Relaxed structures: Fd-3m C(100) on Im-3 CoSb3(110)

9 cells of C(100) on 1 of CoSb3(110), with [01-2] along [1-1-1]; the film is strained by +3.5% and −2.5% in the plane and +0.0% along its normal. The learned potential PET-MAD placed the film on the substrate, for up to three pairs of terminations. DFT then relaxed up to 6 Å on each side of the interface, with the rest of the substrate held and the rest of the film rigid, and the same atoms of each slab alone.

The interface (C144Co16H18Sb48), relaxed in r2SCAN+rVV10:
226
Lattice="7.811 0 0 -2.6037 7.3643 0 0 0 53.76" pbc="T T F"
Co 3.855 0.066 6.879
Sb 2.55 1.949 7.601
Sb 4.385 4.216 7.657
Sb 0.074 5.483 7.662
Sb 5.278 0.052 8.783
Sb 6.793 2.501 8.775
Sb -1.632 6.685 9.678
Co 1.281 1.845 9.768
Sb 1.728 4.322 9.822
Co 3.938 5.501 9.785
Sb 3.483 1.268 10.841
Sb 5.135 3.628 10.898
Sb 0.049 5.488 11.861
Sb 0.03 1.807 11.95
Sb 3.524 6.73 11.97
Co 3.905 0 12.984
Co -1.302 3.682 12.984
Sb 1.694 0.64 13.998
Sb 5.169 5.554 13.998
Sb 5.169 1.868 14.098
Sb 0.039 3.74 15.112
Sb 1.694 6.081 15.112
Sb 3.513 3.039 16.126
Sb 6.902 0.643 16.22
Co 1.302 1.841 16.173
Co 3.905 5.523 16.173
Sb -1.694 4.965 17.234
Sb -0.039 7.306 17.234
Sb 5.246 1.814 18.248
Sb 0.91 3.042 18.348
Sb 2.642 5.493 18.348
Co 3.905 0 19.362
Co -1.302 3.682 19.362
Sb 2.565 1.872 20.376
Sb 4.298 4.322 20.376
Sb -0.039 5.551 20.476
Sb 5.246 0.058 21.49
Sb 6.902 2.399 21.49
Sb -1.694 6.721 22.503
Co 1.302 1.841 22.551
Sb 1.694 4.325 22.598
Co 3.905 5.523 22.551
Sb 3.513 1.283 23.612
Sb 5.169 3.624 23.612
Sb 0.039 5.496 24.626
Sb 0.039 1.811 24.726
Sb 3.513 6.724 24.726
Co 3.905 0 25.74
Co -1.302 3.682 25.74
Sb 5.183 5.581 26.723
Sb 1.659 0.602 26.845
Sb 5.18 1.858 26.881
Sb 0.084 3.756 27.762
Sb 1.751 6.057 27.841
Sb 3.321 3.093 28.596
Co 3.96 5.515 28.867
Co 1.174 1.864 28.986
Sb 6.809 0.739 29.151
Sb -1.633 4.8 29.833
Sb -0.438 7.335 30.61
Sb 4.505 1.858 31.092
Sb 1.133 3.486 31.141
Sb 3.334 5.156 31.166
Co 6.646 2.849 31.346
C 3.847 3.436 32.624
C 6.24 4.008 32.691
C 0.626 5.125 32.662
C 2.214 0.65 32.766
C 4.834 0.577 32.807
C 7.149 1.435 32.763
C 1.676 2.221 32.816
C 2.767 6.389 32.799
C 5.099 7.218 32.751
C 5.001 3.856 33.475
C -0.528 4.713 33.459
C 1.728 5.575 33.55
C 3.528 0.594 33.589
C 5.896 1.304 33.621
C 0.393 2.126 33.62
C 2.721 3.007 33.556
C 4.074 6.455 33.578
C -1.443 7.265 33.565
C 5.439 2.591 34.434
C -0.06 3.402 34.432
C 2.239 4.277 34.416
C 4.546 5.128 34.389
C -0.984 5.949 34.392
C 3.173 1.829 34.499
C 1.28 6.73 34.505
C 6.282 0.186 34.589
C 0.793 1.006 34.583
C 6.58 3.035 35.328
C 1.08 3.868 35.318
C 3.395 4.694 35.309
C 5.694 5.517 35.308
C 7.445 0.592 35.438
C 1.973 1.421 35.398
C 4.292 2.229 35.37
C 0.16 6.316 35.359
C 2.492 7.134 35.399
C 1.521 2.644 36.25
C 3.836 3.464 36.234
C 6.139 4.277 36.219
C 0.631 5.087 36.234
C 2.948 5.906 36.244
C 2.375 0.184 36.259
C 4.692 1.001 36.266
C 7.009 1.823 36.267
C 5.271 6.724 36.26
C 3.535 0.593 37.138
C 5.85 1.411 37.138
C 0.353 2.229 37.138
C 2.667 3.048 37.138
C 4.982 3.866 37.138
C -0.515 4.684 37.138
C 1.8 5.502 37.138
C 4.114 6.321 37.138
C -1.383 7.139 37.138
C 6.284 0.184 38.027
C 0.787 1.002 38.027
C 3.102 1.82 38.027
C 5.416 2.638 38.027
C -0.081 3.457 38.027
C 2.234 4.275 38.027
C 4.548 5.093 38.027
C -0.948 5.911 38.027
C 1.366 6.73 38.027
C 7.441 0.593 38.917
C 1.944 1.411 38.917
C 4.258 2.229 38.917
C 6.573 3.048 38.917
C 1.076 3.866 38.917
C 3.391 4.684 38.917
C 5.705 5.502 38.917
C 0.208 6.321 38.917
C 2.523 7.139 38.917
C 2.379 0.184 39.806
C 4.693 1.002 39.806
C 7.007 1.82 39.806
C 1.511 2.638 39.806
C 3.825 3.457 39.806
C 6.139 4.275 39.806
C 0.643 5.093 39.806
C 2.957 5.911 39.806
C 5.271 6.73 39.806
C 3.535 0.593 40.696
C 5.85 1.411 40.696
C 0.353 2.229 40.696
C 2.667 3.048 40.696
C 4.982 3.866 40.696
C -0.515 4.684 40.696
C 1.8 5.502 40.696
C 4.114 6.321 40.696
C -1.383 7.139 40.696
C 6.284 0.184 41.585
C 0.787 1.002 41.585
C 3.102 1.82 41.585
C 5.416 2.638 41.585
C -0.081 3.457 41.585
C 2.234 4.275 41.585
C 4.548 5.093 41.585
C -0.948 5.911 41.585
C 1.366 6.73 41.585
C 7.441 0.592 42.472
C 1.944 1.41 42.472
C 4.258 2.229 42.472
C 6.573 3.047 42.472
C 1.076 3.865 42.472
C 3.39 4.683 42.472
C 5.705 5.502 42.472
C 0.208 6.32 42.472
C 2.523 7.138 42.472
C 2.378 0.183 43.358
C 4.692 1.001 43.358
C 7.007 1.819 43.358
C 1.51 2.638 43.358
C 3.824 3.456 43.358
C 6.139 4.274 43.358
C 0.642 5.092 43.358
C 2.956 5.911 43.358
C 5.271 6.729 43.358
C 3.536 0.59 44.243
C 5.85 1.408 44.243
C 0.354 2.226 44.243
C 2.668 3.045 44.243
C 4.982 3.863 44.243
C -0.514 4.681 44.243
C 1.8 5.499 44.243
C 4.114 6.318 44.243
C -1.382 7.136 44.243
C 6.285 0.178 45.139
C 0.788 0.996 45.139
C 3.103 1.814 45.139
C 5.417 2.633 45.139
C -0.079 3.451 45.139
C 2.235 4.269 45.139
C 4.549 5.088 45.139
C -0.947 5.906 45.139
C 1.367 6.724 45.139
C 7.392 0.731 45.983
C 1.895 1.55 45.983
C 4.209 2.368 45.983
C 6.524 3.186 45.983
C 1.027 4.004 45.983
C 3.342 4.822 45.983
C 5.656 5.641 45.983
C 0.159 6.459 45.983
C 2.474 7.277 45.983
H 2.428 0.032 46.282
H 4.742 0.851 46.282
H 7.056 1.669 46.282
H 1.56 2.487 46.282
H 3.874 3.305 46.282
H 6.188 4.124 46.282
H 0.692 4.942 46.282
H 3.006 5.76 46.282
H 5.321 6.578 46.282
H 7.548 0.296 46.968
H 2.051 1.115 46.968
H 4.366 1.933 46.968
H 6.68 2.751 46.968
H 1.183 3.57 46.968
H 3.498 4.388 46.968
H 5.812 5.206 46.968
H 0.316 6.024 46.968
H 2.63 6.843 46.968

The strained slab of Fd-3m C(100) alone (C144H18), relaxed in r2SCAN+rVV10:
162
Lattice="7.811 0 0 -2.6037 7.3643 0 0 0 28" pbc="T T F"
C 1.594 2.252 6.914
C 3.674 3.673 6.923
C 5.959 4.49 6.913
C 4.848 0.359 7.042
C 7.19 1.175 7.054
C 0.367 5.584 7.057
C 2.701 6.419 7.065
C -0.095 6.894 7.059
C 5.041 7.229 7.056
C 2.635 2.954 7.616
C 4.936 3.749 7.642
C 3.526 0.387 7.747
C 5.858 1.224 7.739
C 0.376 2.127 7.659
C -0.625 4.617 7.652
C 1.698 5.549 7.741
C 4.023 6.377 7.748
C -1.433 7.058 7.72
C 5.386 2.522 8.548
C -0.13 3.374 8.541
C 3.089 1.677 8.569
C 2.161 4.265 8.55
C 4.452 5.099 8.585
C 0.843 0.915 8.674
C -1.101 5.837 8.666
C 6.241 0.123 8.787
C 1.307 6.653 8.788
C 1.949 1.338 9.529
C 4.23 2.137 9.468
C 6.528 2.962 9.464
C 1.022 3.789 9.457
C 3.318 4.629 9.47
C 5.608 5.42 9.529
C 7.429 0.53 9.573
C 0.121 6.232 9.572
C 2.474 7.067 9.625
C 2.327 0.105 10.431
C 4.642 0.933 10.432
C 6.973 1.755 10.411
C 1.477 2.57 10.392
C 3.775 3.382 10.372
C 6.077 4.188 10.393
C 0.581 5.008 10.408
C 2.907 5.834 10.433
C 5.223 6.657 10.432
C 3.487 0.517 11.302
C 5.801 1.336 11.302
C 0.304 2.154 11.302
C 2.619 2.972 11.302
C 4.933 3.79 11.302
C -0.564 4.609 11.302
C 1.751 5.427 11.302
C 4.065 6.245 11.302
C -1.432 7.063 11.302
C 6.235 0.108 12.191
C 0.738 0.926 12.191
C 3.053 1.745 12.191
C 5.367 2.563 12.191
C -0.129 3.381 12.191
C 2.185 4.199 12.191
C 4.499 5.018 12.191
C -0.997 5.836 12.191
C 1.317 6.654 12.191
C 7.392 0.517 13.081
C 1.895 1.336 13.081
C 4.21 2.154 13.081
C 6.524 2.972 13.081
C 1.027 3.79 13.081
C 3.342 4.609 13.081
C 5.656 5.427 13.081
C 0.16 6.245 13.081
C 2.474 7.063 13.081
C 2.33 0.108 13.97
C 4.644 0.926 13.97
C 6.958 1.745 13.97
C 1.462 2.563 13.97
C 3.776 3.381 13.97
C 6.09 4.199 13.97
C 0.594 5.018 13.97
C 2.908 5.836 13.97
C 5.223 6.654 13.97
C 3.487 0.517 14.86
C 5.801 1.336 14.86
C 0.304 2.154 14.86
C 2.619 2.972 14.86
C 4.933 3.79 14.86
C -0.564 4.609 14.86
C 1.751 5.427 14.86
C 4.065 6.245 14.86
C -1.432 7.063 14.86
C 6.235 0.108 15.749
C 0.738 0.926 15.749
C 3.053 1.745 15.749
C 5.367 2.563 15.749
C -0.129 3.381 15.749
C 2.185 4.199 15.749
C 4.499 5.018 15.749
C -0.997 5.836 15.749
C 1.317 6.654 15.749
C 7.392 0.517 16.636
C 1.895 1.335 16.636
C 4.21 2.153 16.636
C 6.524 2.971 16.636
C 1.027 3.79 16.636
C 3.342 4.608 16.636
C 5.656 5.426 16.636
C 0.159 6.244 16.636
C 2.474 7.063 16.636
C 2.329 0.107 17.522
C 4.643 0.926 17.522
C 6.958 1.744 17.522
C 1.461 2.562 17.522
C 3.776 3.38 17.522
C 6.09 4.199 17.522
C 0.593 5.017 17.522
C 2.908 5.835 17.522
C 5.222 6.653 17.522
C 3.487 0.514 18.407
C 5.801 1.333 18.407
C 0.305 2.151 18.407
C 2.619 2.969 18.407
C 4.933 3.787 18.407
C -0.563 4.606 18.407
C 1.751 5.424 18.407
C 4.066 6.242 18.407
C -1.431 7.06 18.407
C 6.236 0.102 19.304
C 0.74 0.921 19.304
C 3.054 1.739 19.304
C 5.368 2.557 19.304
C -0.128 3.375 19.304
C 2.186 4.194 19.304
C 4.5 5.012 19.304
C -0.996 5.83 19.304
C 1.318 6.649 19.304
C 7.343 0.656 20.147
C 1.846 1.474 20.147
C 4.16 2.292 20.147
C 6.475 3.111 20.147
C 0.978 3.929 20.147
C 3.293 4.747 20.147
C 5.607 5.565 20.147
C 0.11 6.383 20.147
C 2.425 7.202 20.147
H 4.693 0.775 20.446
H 7.008 1.593 20.446
H 1.511 2.412 20.446
H 3.825 3.23 20.446
H 6.14 4.048 20.446
H 0.643 4.866 20.446
H 2.957 5.685 20.446
H 5.272 6.503 20.446
H -0.225 7.321 20.446
H 7.499 0.221 21.132
H 2.002 1.039 21.132
H 4.317 1.858 21.132
H 6.631 2.676 21.132
H 1.135 3.494 21.132
H 3.449 4.312 21.132
H 5.763 5.13 21.132
H 0.267 5.949 21.132
H 2.581 6.767 21.132

The interface (C144Co16H18Sb48), relaxed in r2SCAN+rVV10:
226
Lattice="7.811 0 0 -2.6037 7.3643 0 0 0 53.76" pbc="T T F"
Co 3.841 5.29 6.813
Sb 1.929 3.842 6.954
Sb 3.52 1.29 7.652
Sb 5.198 3.575 7.745
Sb 0 1.815 8.684
Sb 3.469 6.766 8.683
Sb 0.364 5.242 8.874
Co -1.289 3.678 9.841
Co 1.286 7.354 9.794
Sb 1.655 0.65 10.75
Sb 5.154 5.577 10.769
Sb 5.184 1.85 10.886
Sb 0.037 3.739 11.949
Sb 1.691 6.09 11.939
Sb 3.513 3.039 12.924
Sb 6.902 0.643 13.018
Co 1.302 1.841 12.971
Co 3.905 5.523 12.971
Sb -1.694 4.965 14.032
Sb -0.039 7.306 14.032
Sb 5.246 1.814 15.046
Sb 0.91 3.042 15.146
Sb 2.642 5.493 15.146
Co 3.905 0 16.16
Co -1.302 3.682 16.16
Sb 2.565 1.872 17.173
Sb 4.298 4.322 17.173
Sb -0.039 5.551 17.274
Sb 5.246 0.058 18.287
Sb 6.902 2.399 18.287
Co 1.302 1.841 19.348
Co 3.905 5.523 19.348
Sb -1.694 6.721 19.301
Sb 1.694 4.325 19.396
Sb 3.513 1.283 20.41
Sb 5.169 3.624 20.41
Sb 0.039 5.496 21.423
Sb 0.039 1.811 21.523
Sb 3.513 6.724 21.523
Co 3.905 0 22.537
Co -1.302 3.682 22.537
Sb 1.694 0.64 23.551
Sb 5.169 5.554 23.551
Sb 5.169 1.868 23.651
Sb 0.039 3.74 24.665
Sb 1.694 6.081 24.665
Co 1.302 1.841 25.726
Sb 3.513 3.039 25.679
Co 3.905 5.523 25.726
Sb 6.902 0.643 25.773
Sb -1.702 4.978 26.869
Sb -0.046 7.331 26.855
Sb 5.276 1.859 27.781
Sb 2.547 5.532 27.813
Sb 0.871 3.039 27.902
Co 3.974 0.067 28.931
Co 6.483 3.679 29.045
Sb 2.825 2.296 29.75
Sb 4.417 4.88 29.851
Sb 0.123 5.054 30.635
Sb 2.782 7.278 31.086
Sb 0.993 0.185 31.151
Sb 5.788 2.58 31.213
Co 1.082 2.647 31.462
C 7.18 0.041 32.69
C -0.476 2.532 32.695
C -0.537 4.988 32.73
C 2.464 0.062 32.843
C 4.129 0.053 32.844
C 2.409 2.513 32.838
C 4.136 2.53 32.844
C 2.545 4.982 32.994
C 3.976 4.974 32.958
C 7.199 1.29 33.538
C -0.584 3.755 33.544
C -0.522 6.177 33.598
C 4.513 6.225 33.592
C 2.12 1.283 33.676
C 4.485 1.295 33.658
C 2.097 3.731 33.681
C 4.468 3.743 33.662
C 1.986 6.213 33.685
C 0.73 1.274 34.474
C 5.877 1.308 34.478
C 0.737 3.741 34.5
C 5.87 3.76 34.467
C -1.918 6.187 34.469
C 0.719 6.135 34.58
C 3.278 6.291 34.596
C 3.301 1.288 34.651
C 3.293 3.726 34.679
C 0.699 0.054 35.38
C 5.896 0.114 35.45
C 0.705 2.507 35.386
C 5.891 2.532 35.381
C 0.701 4.939 35.442
C 5.895 4.972 35.384
C 3.307 0.037 35.469
C 3.299 2.507 35.521
C 3.292 5 35.475
C 1.996 0.05 36.316
C 4.601 0.068 36.338
C 7.209 0.077 36.308
C -0.605 2.519 36.288
C 1.99 2.513 36.338
C 4.606 2.519 36.335
C -0.61 4.962 36.308
C 1.998 4.973 36.337
C 4.6 4.984 36.32
C 1.997 1.291 37.212
C 4.6 1.291 37.212
C 7.204 1.291 37.212
C -0.607 3.746 37.212
C 1.997 3.746 37.212
C 4.6 3.746 37.212
C -0.607 6.2 37.212
C 1.997 6.2 37.212
C 4.6 6.2 37.212
C 0.695 1.291 38.101
C 3.298 1.291 38.101
C 5.902 1.291 38.101
C 0.695 3.746 38.101
C 3.298 3.746 38.101
C 5.902 3.746 38.101
C -1.909 6.201 38.101
C 0.695 6.201 38.101
C 3.298 6.201 38.101
C 0.695 0.064 38.991
C 3.299 0.064 38.991
C 5.902 0.064 38.991
C 0.695 2.518 38.991
C 3.299 2.518 38.991
C 5.902 2.518 38.991
C 0.695 4.973 38.991
C 3.299 4.973 38.991
C 5.902 4.973 38.991
C 1.997 0.064 39.88
C 4.6 0.064 39.88
C 7.204 0.064 39.88
C -0.607 2.519 39.88
C 1.997 2.519 39.88
C 4.6 2.519 39.88
C -0.607 4.973 39.88
C 1.997 4.973 39.88
C 4.6 4.973 39.88
C 1.997 1.291 40.77
C 4.6 1.291 40.77
C 7.204 1.291 40.77
C -0.607 3.746 40.77
C 1.997 3.746 40.77
C 4.6 3.746 40.77
C -0.607 6.2 40.77
C 1.997 6.2 40.77
C 4.6 6.2 40.77
C 0.695 1.291 41.659
C 3.298 1.291 41.659
C 5.902 1.291 41.659
C 0.695 3.746 41.659
C 3.298 3.746 41.659
C 5.902 3.746 41.659
C -1.909 6.201 41.659
C 0.695 6.201 41.659
C 3.298 6.201 41.659
C 0.694 0.063 42.545
C 3.298 0.063 42.545
C 5.902 0.063 42.545
C 0.694 2.518 42.545
C 3.298 2.518 42.545
C 5.902 2.518 42.545
C 0.694 4.973 42.545
C 3.298 4.973 42.545
C 5.902 4.973 42.545
C 1.996 0.063 43.431
C 4.6 0.063 43.431
C 7.203 0.063 43.431
C -0.608 2.518 43.431
C 1.996 2.518 43.431
C 4.6 2.518 43.431
C -0.608 4.973 43.431
C 1.996 4.973 43.431
C 4.6 4.973 43.431
C 1.994 1.29 44.316
C 4.598 1.29 44.316
C 7.201 1.29 44.316
C -0.61 3.745 44.316
C 1.994 3.745 44.316
C 4.598 3.745 44.316
C -0.61 6.2 44.316
C 1.994 6.2 44.316
C 4.598 6.2 44.316
C 0.689 1.29 45.213
C 3.293 1.29 45.213
C 5.896 1.29 45.213
C 0.689 3.745 45.213
C 3.293 3.745 45.213
C 5.896 3.745 45.213
C -1.915 6.2 45.213
C 0.689 6.2 45.213
C 3.293 6.2 45.213
C 0.842 0.063 46.056
C 3.445 0.063 46.056
C 6.049 0.063 46.056
C 0.842 2.518 46.056
C 3.445 2.518 46.056
C 6.049 2.518 46.056
C 0.842 4.973 46.056
C 3.445 4.973 46.056
C 6.049 4.973 46.056
H 1.838 0.06 46.355
H 4.441 0.06 46.355
H 7.045 0.06 46.355
H -0.766 2.515 46.355
H 1.838 2.515 46.355
H 4.441 2.515 46.355
H -0.766 4.969 46.355
H 1.838 4.969 46.355
H 4.441 4.969 46.355
H 0.38 0.066 47.041
H 2.983 0.066 47.041
H 5.587 0.066 47.041
H 0.38 2.521 47.041
H 2.983 2.521 47.041
H 5.587 2.521 47.041
H 0.38 4.975 47.041
H 2.983 4.975 47.041
H 5.587 4.975 47.041
